Relaxed structures: Y3ScO6

Hydrostatic pressure was applied to Y3ScO6. The atoms and the lattice relaxed at each pressure.

Y3ScO6 (R-3), at 4 GPa, relaxed in HSE06 (VASP):
{"group": "R-3", "cell": {"a": 9.354, "c": 10.848}, "sites": [["O", "18f", 0.0269, 0.8175, 0.403], ["O", "18f", 0.0279, 0.8418, 0.8794], ["Sc", "3a", 0, 0, 0], ["Sc", "3b", 0, 0, 0.5], ["Y", "18f", 0.0413, 0.7742, 0.2057]]}

Y3ScO6 (R-3), at 4 GPa, relaxed in PBEsol (Quantum ESPRESSO):
{"group": "R-3", "cell": {"a": 9.323, "c": 10.782}, "sites": [["O", "18f", 0.0267, 0.8177, 0.4032], ["O", "18f", 0.0281, 0.8419, 0.8798], ["Sc", "3a", 0, 0, 0], ["Sc", "3b", 0, 0, 0.5], ["Y", "18f", 0.0415, 0.7743, 0.2052]]}

Y3ScO6 (R-3), at 4 GPa, relaxed in r2SCAN (VASP):
{"group": "R-3", "cell": {"a": 9.384, "c": 10.857}, "sites": [["O", "18f", 0.0264, 0.8176, 0.4028], ["O", "18f", 0.028, 0.8417, 0.8797], ["Sc", "3a", 0, 0, 0], ["Sc", "3b", 0, 0, 0.5], ["Y", "18f", 0.0414, 0.7742, 0.2053]]}

Y3ScO6 (R-3), at 8 GPa, relaxed in HSE06 (VASP):
{"group": "R-3", "cell": {"a": 9.293, "c": 10.747}, "sites": [["O", "18f", 0.0261, 0.8174, 0.4027], ["O", "18f", 0.0281, 0.8416, 0.8796], ["Sc", "3a", 0, 0, 0], ["Sc", "3b", 0, 0, 0.5], ["Y", "18f", 0.0415, 0.7742, 0.2052]]}

Y3ScO6 (R-3), at 8 GPa, relaxed in PBEsol (Quantum ESPRESSO):
{"group": "R-3", "cell": {"a": 9.264, "c": 10.679}, "sites": [["O", "18f", 0.026, 0.8176, 0.4028], ["O", "18f", 0.0284, 0.8416, 0.8801], ["Sc", "3a", 0, 0, 0], ["Sc", "3b", 0, 0, 0.5], ["Y", "18f", 0.0418, 0.7744, 0.2047]]}

Y3ScO6 (R-3), at 8 GPa, relaxed in r2SCAN (VASP):
{"group": "R-3", "cell": {"a": 9.324, "c": 10.755}, "sites": [["O", "18f", 0.0257, 0.8175, 0.4025], ["O", "18f", 0.0282, 0.8415, 0.8799], ["Sc", "3a", 0, 0, 0], ["Sc", "3b", 0, 0, 0.5], ["Y", "18f", 0.0417, 0.7743, 0.2048]]}

Y3ScO6 (R-3), at 16 GPa, relaxed in HSE06 (VASP):
{"group": "R-3", "cell": {"a": 9.191, "c": 10.563}, "sites": [["O", "18f", 0.0251, 0.8173, 0.4021], ["O", "18f", 0.0285, 0.8412, 0.8801], ["Sc", "3a", 0, 0, 0], ["Sc", "3b", 0, 0, 0.5], ["Y", "18f", 0.0421, 0.7744, 0.2041]]}

Y3ScO6 (R-3), at 16 GPa, relaxed in PBEsol (Quantum ESPRESSO):
{"group": "R-3", "cell": {"a": 9.165, "c": 10.487}, "sites": [["O", "18f", 0.0251, 0.8178, 0.4021], ["O", "18f", 0.0289, 0.8411, 0.8807], ["Sc", "3a", 0, 0, 0], ["Sc", "3b", 0, 0, 0.5], ["Y", "18f", 0.0424, 0.7747, 0.2034]]}

Y3ScO6 (R-3), at 16 GPa, relaxed in r2SCAN (VASP):
{"group": "R-3", "cell": {"a": 9.223, "c": 10.564}, "sites": [["O", "18f", 0.0248, 0.8176, 0.4018], ["O", "18f", 0.0287, 0.841, 0.8805], ["Sc", "3a", 0, 0, 0], ["Sc", "3b", 0, 0, 0.5], ["Y", "18f", 0.0423, 0.7745, 0.2036]]}
